Relaxed point defects in HgCd3S4 (P-43m)

Each is one defect in a periodic cell, named by the atoms that it adds and removes. Nearby atoms may have rearranged, and its site needn't be the most stable one. Unless it was free, the lattice is the bulk crystal's, which may come from another functional.

Cu in place of one Cd atom (Cd35CuHg12S48, atomic moments summing to 0.8 μB), relaxed in r2SCAN+rVV10:
96
Lattice="5.8607 11.7214 5.8607 5.8607 5.8607 -11.7214 -5.8607 11.7214 -5.8607" pbc="T T T"
S 1.383 19.229 -15.999
Cd 0.004 14.674 -14.658
Cd 2.878 17.667 -14.665
S 4.401 13.16 -13.164
S 1.47 16.136 -13.204
S 4.341 24.876 -13.209
Hg -0.026 17.688 -11.797
Hg 5.9 5.966 -11.657
Cd 2.956 8.796 -11.705
Hg 5.828 11.612 -11.661
Hg 0.004 11.728 -11.729
Cd 2.928 14.659 -11.74
Cd 2.914 20.511 -11.742
S -1.448 16.147 -10.292
S 4.378 21.961 -10.263
S 1.511 13.169 -10.245
S 7.325 13.153 -10.24
S 4.392 16.097 -10.247
S 1.481 19.057 -10.238
S 7.335 24.92 -10.242
S 4.483 10.069 -10.134
Cd 2.996 5.948 -8.792
Cd -0.01 8.802 -8.794
Cu 5.855 8.778 -8.798
Cd 8.733 11.632 -8.777
Cd 2.982 11.653 -8.818
Cd 5.865 14.634 -8.793
Cd 0.008 14.655 -8.821
Cd 2.938 17.576 -8.794
Cd 0.003 20.509 -8.781
Cd 5.866 20.521 -8.795
Cd 2.931 23.444 -8.804
S 4.486 7.523 -7.447
S 7.23 10.046 -7.449
S 4.39 24.922 -7.353
S 1.458 10.258 -7.336
S -1.486 13.216 -7.343
S 4.403 13.159 -7.347
S 1.485 16.094 -7.337
S 7.339 16.1 -7.341
S 4.388 19.061 -7.34
S 1.482 21.969 -7.336
S 7.351 21.962 -7.328
Cd 2.943 2.951 -5.88
Cd -2.94 8.813 -5.852
Cd 2.947 8.809 -5.884
Hg 5.904 11.613 -5.934
Hg -0.018 11.729 -5.857
Cd 2.952 14.626 -5.877
Cd 8.802 14.656 -5.855
Hg 0.017 17.581 -5.859
Hg 5.865 17.579 -5.868
Cd 2.933 20.514 -5.858
Cd -2.949 14.652 -5.846
S 1.478 7.356 -4.407
S 4.392 10.247 -4.374
S -1.509 10.278 -4.361
S 1.487 13.189 -4.387
S 7.331 13.159 -4.432
S -1.462 16.1 -4.386
S 4.39 16.098 -4.392
S 10.257 16.135 -4.392
S 1.475 19.07 -4.369
S 7.326 19.066 -4.391
S 4.378 21.981 -4.387
Cd 2.937 5.872 -2.952
Cd 5.9 14.652 -2.953
Cd -2.924 5.863 -2.928
Cd -0.023 8.788 -2.924
Cd 2.938 11.722 -2.92
Cd 0.02 14.65 -2.932
Cd 2.941 17.583 -2.935
Cd -0.015 20.51 -2.898
Cd 2.917 23.449 -2.926
S 1.485 4.389 -1.497
S 4.387 7.328 -1.469
S 1.481 10.234 -1.473
S -1.459 13.201 -1.474
S 4.407 13.212 -1.485
S 1.485 16.112 -1.475
S 7.38 16.149 -1.513
S 4.373 19.075 -1.473
S 1.447 22.002 -1.443
Cd 2.918 8.766 0.015
Hg 0.006 11.717 0.001
Hg 5.859 11.72 0.001
Cd 2.939 14.654 -0.005
Hg -0.002 17.589 -0.005
Hg 5.87 17.59 -0.023
S 4.385 10.235 1.474
S 1.485 13.198 1.474
S 7.347 13.209 1.455
S 4.394 16.118 1.46
Cd 2.934 11.718 2.93
Cd 5.863 14.656 2.913
S 4.389 13.203 4.37

Na in place of one Hg atom (Cd18Hg5NaS24, charge +1), relaxed in r2SCAN+rVV10:
48
Lattice="-5.8607 -5.8607 5.8607 -5.8607 5.8607 5.8607 -5.8607 0 -11.7214" pbc="T T T"
S -7.436 1.452 -7.335
S -10.33 -1.574 -7.221
Cd -8.653 -3.037 -6.03
Hg -5.893 -0.054 -5.891
Hg -11.682 -0.006 -5.801
Cd -8.636 2.986 -5.716
S -7.384 -1.535 -4.451
S -4.411 1.414 -4.467
S -10.198 1.514 -4.432
Cd -8.756 0.018 -3.005
Cd -11.608 3.063 -3.041
Cd -2.991 0.01 -2.934
Cd -14.587 0.241 -2.882
Cd -5.701 2.792 -2.819
Cd -12.06 -2.609 -2.601
S -10.19 4.503 -1.558
S -7.378 -4.343 -1.548
S -10.154 -1.502 -1.537
S -4.391 -1.51 -1.485
S -12.884 1.501 -1.536
S -7.351 1.46 -1.474
S -15.742 -0.769 -0.757
Na -0.624 -0.085 -0.07
Hg -5.851 -0.039 -0.053
Cd -8.83 2.981 -0.091
Cd -8.784 -2.957 0.029
Hg -11.578 0.008 0.036
S -15.784 0.728 0.737
S -7.363 -1.425 1.445
S -7.392 4.425 1.449
S -12.887 -1.558 1.534
S -10.163 1.527 1.491
S -4.409 1.467 1.514
S -1.702 -1.613 1.646
Cd -6.263 2.611 2.645
Cd -14.455 -0.09 2.823
Cd -5.952 -2.9 2.936
Cd -11.719 2.942 2.884
Cd -3.083 -0.08 3.02
Cd -8.815 -0.033 2.965
S -7.555 -4.224 4.275
S -10.282 -1.431 4.439
S -7.388 1.448 4.494
Hg -11.796 0.044 5.798
Cd -8.856 -2.889 5.902
Cd -8.921 2.878 5.942
S -7.443 -1.397 7.38
S -10.383 1.427 7.395

Na in place of one Hg atom (Cd36Hg11NaS48, charge -1), relaxed in r2SCAN+rVV10:
96
Lattice="5.8607 11.7214 5.8607 5.8607 5.8607 -11.7214 -5.8607 11.7214 -5.8607" pbc="T T T"
Cd 2.921 17.61 -14.659
Cd 2.931 23.435 -14.648
S 4.388 13.188 -13.191
S 1.483 16.099 -13.199
S 4.396 19.061 -13.184
S 4.374 24.92 -13.203
Na 5.851 5.872 -11.704
Hg -0.003 11.725 -11.717
Hg 5.859 11.694 -11.72
Cd 2.93 14.649 -11.725
Hg 0.001 17.587 -11.748
Hg 5.859 17.582 -11.718
Cd 2.932 20.519 -11.724
Hg 5.859 23.471 -11.718
S -1.468 16.111 -10.254
S 7.324 19.056 -10.255
S 4.375 10.241 -10.236
S 1.48 13.199 -10.241
S 7.332 13.185 -10.247
S 4.386 16.098 -10.244
S 1.476 19.056 -10.249
S 4.385 21.972 -10.245
S 7.342 24.92 -10.234
Cd 5.887 8.786 -8.795
Cd 2.926 11.715 -8.789
Cd 5.863 14.645 -8.788
Cd -0.005 14.65 -8.793
Cd 2.934 17.584 -8.795
Cd 8.8 17.604 -8.781
Cd 0.004 20.515 -8.792
Cd 5.864 20.516 -8.792
Cd 2.927 23.446 -8.786
Cd 8.788 23.436 -8.789
Cd 5.832 26.38 -8.797
S 4.374 7.345 -7.339
S 1.465 10.251 -7.327
S 7.33 10.262 -7.316
S -1.481 13.205 -7.344
S 4.375 13.197 -7.334
S 1.479 16.104 -7.344
S 7.335 16.094 -7.342
S 4.388 19.053 -7.338
S 1.47 21.966 -7.329
S 7.322 21.978 -7.334
S 4.379 24.907 -7.322
Hg -0.002 5.867 -5.858
Cd 2.925 8.791 -5.863
Hg -0.029 11.726 -5.857
Hg 5.85 11.727 -5.851
Cd 2.927 14.655 -5.854
Hg 0.009 17.589 -5.867
Hg 5.885 17.584 -5.86
Cd 2.936 20.514 -5.857
Cd 8.797 20.502 -5.887
Cd -2.936 14.648 -5.833
Cd 8.796 14.656 -5.831
S 1.478 7.339 -4.378
S -1.479 10.238 -4.375
S 4.374 10.243 -4.378
S 1.47 13.196 -4.381
S 7.316 13.185 -4.374
S -1.457 16.123 -4.388
S 4.388 16.106 -4.387
S 1.482 19.047 -4.398
S 7.34 19.061 -4.375
S 4.396 21.965 -4.391
S -4.346 13.241 -4.345
S 10.207 16.066 -4.348
Cd 2.931 5.856 -2.933
Cd -0.006 8.789 -2.927
Cd 2.923 11.723 -2.922
Cd -0.005 14.658 -2.926
Cd 5.859 14.653 -2.92
Cd 2.932 17.585 -2.929
Cd 8.797 17.551 -2.935
Cd 0.026 20.519 -2.917
Cd 5.859 20.51 -2.93
Cd 2.915 23.408 -2.912
S 1.484 4.381 -1.484
S 4.385 7.337 -1.482
S 1.474 10.238 -1.47
S 4.379 13.193 -1.468
S 1.472 16.112 -1.472
S 7.322 16.103 -1.456
S 4.393 19.049 -1.477
S 1.497 21.934 -1.497
Cd 2.931 8.784 0.005
Hg 5.859 11.724 0.028
Cd 8.787 14.649 0.003
Cd 2.925 14.656 0.008
Cd 2.917 20.521 -0.023
S 4.377 10.233 1.478
S 7.343 13.199 1.484
S 4.383 16.118 1.466
Cd 5.833 14.642 2.939
S 4.348 13.231 4.35

Li in place of one Hg atom (Cd18Hg5LiS24, charge +1), relaxed in r2SCAN+rVV10:
48
Lattice="-5.8607 -5.8607 5.8607 -5.8607 5.8607 5.8607 -5.8607 0 -11.7214" pbc="T T T"
S -7.455 1.454 -7.3
Cd -8.688 -3.03 -6.022
Hg -11.661 -0.019 -5.833
Hg -5.881 -0.033 -5.848
Cd -8.703 3.004 -5.718
S -7.403 -1.536 -4.446
S -4.382 1.409 -4.408
S -10.233 1.514 -4.412
Cd -11.684 3.095 -3.078
Cd -5.882 -2.929 -2.972
Cd -8.772 0.02 -2.995
Cd -2.943 0.01 -2.867
Cd -14.623 0.205 -2.887
Cd -5.754 2.805 -2.835
Cd -12.084 -2.622 -2.599
S -12.936 1.517 -1.563
S -10.237 4.492 -1.558
S -7.377 -4.38 -1.541
S -10.169 -1.516 -1.53
S -4.417 -1.51 -1.491
S -7.364 1.451 -1.457
S -15.855 -0.751 -0.755
Cd -8.842 2.996 -0.092
Cd -8.787 -2.979 0.026
Hg -5.866 -0.059 -0.022
Hg -11.58 0.033 0.007
Li -0.454 -0.016 -0.014
S -15.853 0.743 0.739
S -7.389 4.443 1.436
S -12.922 -1.536 1.505
S -7.369 -1.472 1.48
S -1.557 -1.417 1.456
S -10.173 1.525 1.489
S -4.421 1.47 1.512
Cd -6.276 2.621 2.64
Cd -14.5 -0.098 2.826
Cd -5.977 -2.967 2.973
Cd -3.026 -0.08 2.958
Cd -8.824 -0.037 2.965
S -7.388 -4.4 4.435
S -4.442 -1.559 4.434
S -10.251 -1.486 4.437
S -7.393 1.444 4.487
Hg -11.734 0.032 5.798
Cd -8.805 -2.959 5.879
Cd -8.861 2.954 5.935
S -7.442 -1.404 7.363
S -10.335 1.477 7.366

Li in place of one Hg atom (Cd36Hg11LiS48, charge -1), relaxed in r2SCAN+rVV10:
96
Lattice="5.8607 11.7214 5.8607 5.8607 5.8607 -11.7214 -5.8607 11.7214 -5.8607" pbc="T T T"
Cd 2.872 17.623 -14.708
S 4.383 13.196 -13.196
S 1.476 16.107 -13.208
S 4.369 19.048 -13.21
S 4.374 24.925 -13.204
Hg 5.856 11.707 -11.722
Cd 2.923 14.66 -11.73
Hg -0.004 17.587 -11.749
Hg 5.857 17.602 -11.722
Cd 2.928 20.515 -11.732
Hg 5.857 23.472 -11.721
S -1.473 16.115 -10.252
S 4.379 10.242 -10.242
S 1.474 13.203 -10.245
S 7.332 13.195 -10.247
S 4.383 16.109 -10.247
S 7.344 19.048 -10.233
S 1.472 19.059 -10.249
S 4.386 21.965 -10.249
S 7.339 24.924 -10.238
Cd 5.894 8.744 -8.846
Cd 2.928 11.717 -8.795
Cd 8.791 11.719 -8.789
Cd -0.011 14.653 -8.788
Cd 5.866 14.659 -8.788
Cd 2.929 17.588 -8.789
Cd 5.868 20.515 -8.787
Cd 8.785 23.438 -8.792
Cd 2.933 23.454 -8.794
Cd 5.822 26.427 -8.844
Cd 8.84 17.621 -8.737
S 4.378 7.346 -7.347
S 7.323 10.235 -7.35
S 1.466 10.253 -7.331
S -1.489 13.206 -7.34
S 4.379 13.202 -7.337
S 1.468 16.114 -7.332
S 7.338 16.107 -7.337
S 10.32 18.982 -7.255
S 4.38 19.063 -7.33
S 1.474 21.976 -7.335
S 7.342 21.959 -7.321
S 4.393 24.932 -7.349
Cd 2.931 8.792 -5.869
Hg -0.029 11.727 -5.861
Hg 5.877 11.73 -5.868
Cd 2.927 14.659 -5.857
Hg 5.882 17.593 -5.857
Li 11.709 17.581 -5.86
Cd 8.838 20.465 -5.893
Hg 5.851 23.445 -5.866
Cd -2.987 14.606 -5.825
Cd 8.84 14.707 -5.827
Hg -0.009 17.592 -5.841
Cd 2.925 20.521 -5.847
S -4.47 13.122 -4.468
S 10.318 16.187 -4.463
S 1.474 7.342 -4.384
S -1.488 10.246 -4.381
S 4.386 10.254 -4.39
S 1.47 13.198 -4.385
S 7.345 13.21 -4.396
S -1.491 16.096 -4.395
S 4.382 16.117 -4.383
S 1.461 19.072 -4.371
S 7.338 19.07 -4.375
S 4.371 21.986 -4.373
Cd 8.837 17.551 -2.982
Cd 2.923 5.857 -2.928
Cd -0.011 8.799 -2.934
Cd 5.861 8.798 -2.93
Cd 2.929 11.727 -2.928
Cd -0.013 14.655 -2.93
Cd 5.869 14.66 -2.932
Cd 2.923 17.593 -2.922
Cd 5.849 20.516 -2.93
Cd 0.031 20.568 -2.875
Cd 2.873 23.411 -2.877
S 1.476 4.382 -1.479
S 4.381 7.341 -1.478
S 1.473 10.248 -1.474
S 4.387 13.202 -1.477
S 1.469 16.104 -1.47
S 7.343 16.124 -1.485
S 4.368 19.072 -1.462
S 1.392 22.049 -1.395
Cd 2.932 8.799 0.01
Hg 5.861 11.731 0.026
Cd 2.93 14.655 0.011
Cd 8.786 14.655 -0.006
Hg 5.85 17.584 -0.004
Cd 2.873 20.567 -0.033
S 4.381 10.247 1.483
S 7.342 13.208 1.482
S 4.396 16.097 1.488
Cd 5.823 14.602 2.984

Li in place of one Hg atom (Cd36Hg11LiS48, atomic moments summing to 0.7 μB), relaxed in r2SCAN+rVV10:
96
Lattice="5.8607 11.7214 5.8607 5.8607 5.8607 -11.7214 -5.8607 11.7214 -5.8607" pbc="T T T"
S 1.478 16.109 -13.206
Li 5.857 5.879 -11.718
Cd 2.927 14.663 -11.729
Hg 0.001 17.593 -11.748
Cd 2.932 20.52 -11.732
S -1.47 16.119 -10.254
S 4.39 21.972 -10.252
S 4.383 10.246 -10.244
S 1.474 13.205 -10.245
S 4.386 16.113 -10.248
S 1.475 19.063 -10.25
Cd -0.009 8.803 -8.794
Cd 5.9 8.752 -8.845
Cd 2.933 11.724 -8.796
Cd -0.006 14.661 -8.788
Cd 5.868 14.664 -8.788
Cd 2.933 17.593 -8.79
Cd 5.87 20.521 -8.79
Cd 2.936 23.46 -8.797
Cd 5.824 26.434 -8.847
S 4.384 7.35 -7.347
S 7.328 10.242 -7.35
S 1.469 10.257 -7.332
S -1.484 13.211 -7.339
S 4.384 13.205 -7.337
S 1.472 16.12 -7.332
S 7.341 16.113 -7.338
S 4.383 19.07 -7.331
S 1.476 21.984 -7.337
S 7.345 21.967 -7.324
S 4.396 24.938 -7.349
Cd 2.928 2.942 -5.87
Cd 2.935 8.799 -5.868
Hg -0.024 11.733 -5.862
Hg 5.88 11.734 -5.869
Cd 2.931 14.663 -5.858
Hg 5.883 17.597 -5.861
Cd 8.84 20.474 -5.898
Hg 5.857 23.453 -5.871
Cd -2.982 14.613 -5.823
Cd 8.844 14.714 -5.828
Hg -0.006 17.596 -5.843
Cd 2.928 20.528 -5.85
S -4.463 13.126 -4.464
S 10.319 16.195 -4.462
S 1.478 7.344 -4.387
S -1.483 10.249 -4.385
S 4.391 10.259 -4.391
S 1.473 13.203 -4.387
S 7.348 13.216 -4.4
S -1.487 16.102 -4.395
S 4.386 16.123 -4.386
S 1.463 19.077 -4.374
S 7.339 19.076 -4.38
S 4.375 21.994 -4.378
Cd -2.981 11.764 -2.983
Cd 8.837 17.563 -2.981
Cd 2.927 5.863 -2.928
Cd -0.006 8.802 -2.935
Cd 5.864 8.803 -2.931
Cd 2.933 11.732 -2.929
Cd -0.009 14.66 -2.93
Cd 5.872 14.666 -2.935
Cd 2.926 17.599 -2.925
Cd 0.035 20.576 -2.878
Cd 2.881 23.425 -2.885
S 1.479 4.385 -1.479
S -1.473 7.338 -1.474
S 4.385 7.345 -1.478
S 1.476 10.252 -1.476
S -1.486 13.19 -1.487
S 4.391 13.209 -1.479
S 1.471 16.111 -1.472
S 7.345 16.132 -1.487
S -1.481 19.072 -1.483
S 4.373 19.077 -1.465
S 1.401 22.058 -1.403
Hg 0 5.852 -0.001
Cd 2.935 8.804 0.008
Hg 0.001 11.743 -0.001
Hg 5.862 11.737 0.021
Cd 2.933 14.66 0.009
Hg -0.001 17.616 -0.002
Hg 5.852 17.591 -0.006
Cd 2.876 20.574 -0.038
S 1.473 7.339 1.472
S 4.385 10.254 1.48
S 1.486 13.193 1.485
S 7.342 13.216 1.477
S 4.399 16.105 1.484
S 1.481 19.07 1.479
Cd 2.934 5.867 2.932
Cd 2.928 17.587 2.925
Cd 2.981 11.766 2.981
Cd 5.825 14.612 2.98
S 4.462 13.129 4.462

Ag in place of one Cd atom (AgCd17Hg6S24, charge +1), loosely relaxed in r2SCAN+rVV10:
48
Lattice="-5.8607 -5.8607 5.8607 -5.8607 5.8607 5.8607 -5.8607 0 -11.7214" pbc="T T T"
S -7.386 -1.526 -10.151
S -10.284 4.386 -7.287
S -7.506 1.367 -7.174
Hg -5.69 0.128 -5.997
Cd -8.76 -2.75 -5.754
Cd -8.914 2.883 -5.776
S -7.045 -1.444 -4.469
S -10.287 1.401 -4.274
S -10.06 -3.692 -3.692
Cd -8.667 -0.135 -3.081
Cd -2.967 0.058 -3.029
Cd -5.893 2.91 -2.971
Cd -11.705 2.911 -2.86
Ag -12.575 -2.813 -2.796
S -10.033 -2.189 -2.198
S -7.359 1.4 -1.554
S -4.285 -1.425 -1.461
S -10.175 4.413 -1.545
S -13.297 1.536 -1.416
Cd -8.625 -3.002 -0.15
Cd -8.726 2.941 -0.102
Hg -5.846 0 -0.04
Hg -12.03 0.331 0.345
S -10.188 -4.256 1.393
S -7.367 -1.463 1.398
S -10.129 1.458 1.419
S -13.29 -1.461 1.491
S -4.41 1.447 1.483
S -7.355 4.36 1.481
Cd -5.908 -2.891 2.892
Cd -5.872 2.899 2.922
Cd -11.561 2.957 2.938
Cd -8.773 -0.057 2.953
Cd -3.014 -0.021 2.984
Cd -14.55 0.136 3.042
S -10.249 -1.549 4.335
S -7.386 -4.339 4.36
S -4.45 -1.519 4.423
S -12.896 1.414 4.42
S -7.36 1.479 4.376
Hg -6.299 5.554 5.588
Cd -8.83 -2.938 5.906
Hg -5.863 0.025 5.859
Cd -8.825 2.867 5.886
Hg -11.576 -0.154 5.966
S -7.48 -1.323 7.237
S -10.28 1.489 7.39
Cd -8.84 0.017 8.836

Ag in place of one Cd atom (AgCd17Hg6S24, charge +3), relaxed in r2SCAN+rVV10:
48
Lattice="-5.8607 -5.8607 5.8607 -5.8607 5.8607 5.8607 -5.8607 0 -11.7214" pbc="T T T"
S -7.32 -1.45 -10.158
S -7.427 1.343 -7.099
Cd -8.697 -2.833 -5.982
Hg -11.6 0.083 -5.958
Hg -5.684 -0.048 -5.779
Cd -8.88 2.975 -5.79
S -7.262 -1.539 -4.367
S -10.124 -4.292 -4.331
S -10.288 1.482 -4.318
Cd -8.472 0.255 -3.212
S -10.546 -2.785 -3.072
Ag -12.911 -2.907 -2.883
Cd -2.94 0.039 -2.906
Cd -11.709 2.956 -2.872
Cd -5.751 -2.879 -2.832
S -13.163 1.434 -1.481
S -16.096 -1.426 -1.447
S -4.299 -1.44 -1.409
S -7.314 1.47 -1.411
S -10.227 4.354 -1.43
Hg -5.767 0.006 0.015
Cd -8.735 2.958 0.04
Cd -8.483 -3.188 0.277
Hg -11.996 0.351 0.42
S -10.28 -4.313 1.534
S -13.214 -1.492 1.518
S -7.325 -1.382 1.485
S -10.164 1.516 1.537
S -4.374 1.529 1.521
S -7.34 4.437 1.516
Cd -5.856 -2.871 2.916
Cd -2.962 0.024 2.943
Cd -5.873 2.965 2.941
Cd -11.718 -2.871 3.042
Cd -8.746 0.028 3.013
Cd -14.622 -0.053 3.06
S -7.345 -4.292 4.38
S -4.384 -1.472 4.38
S -10.229 -1.424 4.406
S -13.137 1.48 4.367
S -7.31 1.529 4.43
Hg -6.176 5.666 5.634
Cd -8.836 -2.907 5.865
Hg -11.691 -0.032 5.908
Cd -8.759 2.931 5.929
S -7.407 -1.285 7.22
S -10.282 1.528 7.339
Cd -8.868 0.081 8.788

Ag in place of one Cd atom (AgCd17Hg6S24, charge +2, atomic moments summing to 0.7 μB), relaxed in r2SCAN+rVV10:
48
Lattice="-5.8607 -5.8607 5.8607 -5.8607 5.8607 5.8607 -5.8607 0 -11.7214" pbc="T T T"
S -7.374 -1.485 -10.156
S -10.266 4.382 -7.296
S -7.437 1.396 -7.14
Cd -8.757 -2.721 -5.876
Hg -5.694 0.065 -5.883
Cd -8.924 2.891 -5.76
S -7.13 -1.471 -4.422
S -10.338 1.413 -4.293
S -9.972 -3.847 -3.843
Cd -8.727 -0.085 -3.116
Cd -2.93 0.069 -2.989
Cd -11.732 2.932 -2.862
Cd -5.91 2.897 -2.885
Ag -12.569 -2.723 -2.703
S -10.111 -2.398 -2.388
S -4.292 -1.408 -1.458
S -7.415 1.374 -1.53
S -10.218 4.383 -1.484
S -13.288 1.512 -1.435
Cd -8.672 -3.07 -0.085
Hg -5.848 -0.002 -0.038
Cd -8.742 2.921 -0.049
Hg -12.066 0.349 0.376
S -7.404 -1.459 1.371
S -10.226 -4.269 1.454
S -13.262 -1.5 1.501
S -10.165 1.457 1.457
S -4.419 1.477 1.472
S -7.36 4.384 1.475
Cd -5.913 -2.861 2.864
Cd -5.884 2.924 2.915
Cd -8.783 -0.062 2.952
Cd -2.977 0.054 2.952
Cd -11.563 2.966 2.965
Cd -14.537 0.004 3.091
S -7.348 -4.308 4.375
S -10.242 -1.537 4.37
S -4.443 -1.45 4.368
S -12.959 1.435 4.41
S -7.391 1.508 4.358
Hg -6.256 5.573 5.585
Hg -5.877 0.074 5.78
Cd -8.808 -2.928 5.917
Hg -11.602 -0.118 5.947
Cd -8.819 2.907 5.896
S -7.417 -1.305 7.269
S -10.288 1.511 7.369
Cd -8.874 0.043 8.814

Ag in place of one Cd atom (AgCd35Hg12S48, charge -1), relaxed in r2SCAN+rVV10:
96
Lattice="5.8607 11.7214 5.8607 5.8607 5.8607 -11.7214 -5.8607 11.7214 -5.8607" pbc="T T T"
Hg 0.048 17.633 -17.528
S 1.479 19.079 -16.077
Cd 2.907 17.599 -14.661
Cd 2.929 11.727 -14.64
Cd -0.001 14.672 -14.649
S 1.473 16.111 -13.183
S 4.379 19.059 -13.191
Hg -0.047 17.625 -11.762
Cd 2.95 8.812 -11.7
Hg 0.008 11.73 -11.722
Hg 5.813 11.686 -11.679
Cd 2.926 14.651 -11.72
Hg 5.85 17.589 -11.723
Cd 2.903 20.537 -11.741
Hg 5.847 23.454 -11.717
S 1.477 19.05 -10.251
S 4.379 10.235 -10.23
S 1.471 13.203 -10.237
S -1.474 16.105 -10.238
S 4.39 16.101 -10.24
S 7.338 19.053 -10.24
S 4.385 21.964 -10.242
S 7.334 24.921 -10.241
Cd 2.949 5.876 -8.77
Cd 0.011 8.795 -8.787
Ag 5.847 8.796 -8.789
Cd -2.931 11.725 -8.779
Cd 2.948 11.705 -8.807
Cd 8.768 11.707 -8.768
Cd 5.861 14.631 -8.789
Cd -0.004 14.657 -8.786
Cd 2.927 17.585 -8.799
Cd 8.796 17.583 -8.777
Cd 5.859 20.514 -8.791
Cd 2.929 23.451 -8.798
S 4.377 7.35 -7.35
S 7.334 10.232 -7.354
S 1.476 10.25 -7.328
S -1.477 13.205 -7.332
S 4.38 13.194 -7.326
S 1.477 16.112 -7.332
S 7.331 16.099 -7.337
S 4.382 19.056 -7.335
S 10.244 19.05 -7.326
S 1.474 21.968 -7.34
S 7.33 21.963 -7.337
S 4.382 24.923 -7.336
Cd 2.93 2.94 -5.855
Hg 0.007 5.867 -5.854
Cd -2.934 8.803 -5.855
Cd 2.949 8.773 -5.876
Hg -0.009 11.72 -5.863
Hg 5.905 11.685 -5.904
Cd 2.929 14.647 -5.861
Cd 8.794 14.653 -5.852
Hg -0.011 17.581 -5.858
Hg 5.868 17.588 -5.857
Cd 2.932 20.52 -5.86
Cd -2.955 14.637 -5.834
S 1.472 7.341 -4.374
S -1.475 10.246 -4.377
S 4.383 10.257 -4.391
S 1.468 13.201 -4.379
S 7.328 13.204 -4.38
S -1.478 16.112 -4.382
S 4.379 16.11 -4.385
S 10.245 16.113 -4.391
S 1.477 19.059 -4.388
S 7.337 19.055 -4.384
S 4.387 21.971 -4.383
Cd 5.861 8.795 -2.953
Cd 0 2.934 -2.906
Cd 2.927 5.857 -2.928
Cd -0.002 8.796 -2.924
Cd 2.93 11.719 -2.937
Cd -0.013 14.656 -2.925
Cd 5.857 14.653 -2.93
Cd 2.929 17.587 -2.925
Cd 0.004 20.518 -2.928
S 1.476 4.396 -1.464
S -1.475 7.344 -1.475
S 4.39 7.344 -1.482
S 1.478 10.25 -1.468
S 4.377 13.198 -1.473
S 1.472 16.11 -1.469
S 7.326 16.103 -1.474
S -1.475 19.067 -1.481
S 4.384 19.061 -1.471
S 1.47 21.968 -1.475
Cd 2.929 8.787 0.004
Hg 5.863 11.727 0.001
Cd 2.928 14.657 0.008
S 1.479 7.332 1.468
S 4.386 10.249 1.475
S 7.333 13.199 1.482
S 4.385 16.107 1.484

Ag in place of one Cd atom (AgCd35Hg12S48, atomic moments summing to 0.8 μB), relaxed in r2SCAN+rVV10:
96
Lattice="5.8607 11.7214 5.8607 5.8607 5.8607 -11.7214 -5.8607 11.7214 -5.8607" pbc="T T T"
S 1.469 19.061 -16.045
Cd -0.001 14.671 -14.65
Cd 2.928 11.737 -14.648
Cd 2.94 17.572 -14.633
S 1.47 16.111 -13.176
S 4.395 19.053 -13.182
Hg -0.042 17.629 -11.755
Cd 2.937 8.807 -11.708
Hg 0.002 11.734 -11.732
Hg 5.809 11.703 -11.677
Cd 2.932 14.653 -11.717
Cd 2.923 20.527 -11.725
Hg 5.848 23.457 -11.714
S 4.378 10.23 -10.214
S 1.457 13.212 -10.236
S -1.48 16.122 -10.243
S 4.391 16.101 -10.236
S 1.473 19.049 -10.249
S 4.388 21.968 -10.235
Cd 0.002 8.793 -8.795
Ag 5.86 8.789 -8.794
Cd -2.933 11.727 -8.793
Cd 2.93 11.731 -8.802
Cd 8.786 11.72 -8.773
Cd 5.861 14.632 -8.787
Cd -0.016 14.667 -8.779
Cd 2.922 17.575 -8.791
Cd 8.798 17.575 -8.779
Cd 0.007 20.516 -8.797
Cd 5.861 20.504 -8.788
Cd 2.931 23.451 -8.787
S 4.392 7.343 -7.396
S 7.343 10.222 -7.362
S 1.47 10.254 -7.336
S -1.504 13.215 -7.316
S 4.382 13.19 -7.323
S 1.474 16.101 -7.321
S 7.331 16.099 -7.338
S 4.375 19.054 -7.335
S 10.247 19.056 -7.327
S 1.474 21.97 -7.331
S 7.334 21.97 -7.34
S 4.38 24.934 -7.334
Cd 2.926 2.941 -5.853
Hg -0.004 5.867 -5.86
Cd -2.932 8.798 -5.864
Cd 2.964 8.806 -5.89
Hg -0.007 11.734 -5.869
Hg 5.914 11.7 -5.906
Cd 8.789 14.651 -5.856
Hg -0.002 17.588 -5.856
Hg 5.858 17.577 -5.866
Cd 2.931 20.518 -5.857
Hg -5.824 11.764 -5.827
Cd 2.93 14.642 -5.85
Cd -2.963 14.667 -5.824
S 1.5 7.345 -4.41
S -1.467 10.244 -4.387
S 4.402 10.255 -4.396
S 1.471 13.192 -4.377
S 7.331 13.199 -4.379
S -1.471 16.11 -4.377
S 4.38 16.105 -4.38
S 10.249 16.111 -4.401
S 1.478 19.06 -4.381
S 7.324 19.055 -4.394
S 4.386 21.977 -4.384
Cd -0.005 2.934 -2.92
Cd 2.921 5.865 -2.921
Cd 0.022 8.793 -2.939
Cd 2.942 11.72 -2.935
Cd -0.001 14.654 -2.919
Cd 5.858 14.653 -2.928
Cd 2.929 17.58 -2.926
Cd 8.785 17.576 -2.945
Cd 0.004 20.52 -2.927
S 1.461 4.398 -1.46
S -1.464 7.348 -1.481
S 4.39 7.338 -1.477
S 1.49 10.245 -1.477
S 4.38 13.203 -1.471
S 1.473 16.113 -1.467
S 7.329 16.11 -1.474
S -1.471 19.069 -1.478
S 4.383 19.063 -1.478
S 1.473 21.98 -1.473
Cd 2.931 8.783 0.004
Hg 0.005 11.714 0.007
Hg 5.855 11.725 0.001
Cd 2.927 14.66 0.009
S 1.478 7.326 1.472
S 4.388 10.243 1.473
S 1.485 13.19 1.482
S 7.331 13.204 1.476
S 4.387 16.116 1.478
S 1.474 19.069 1.476
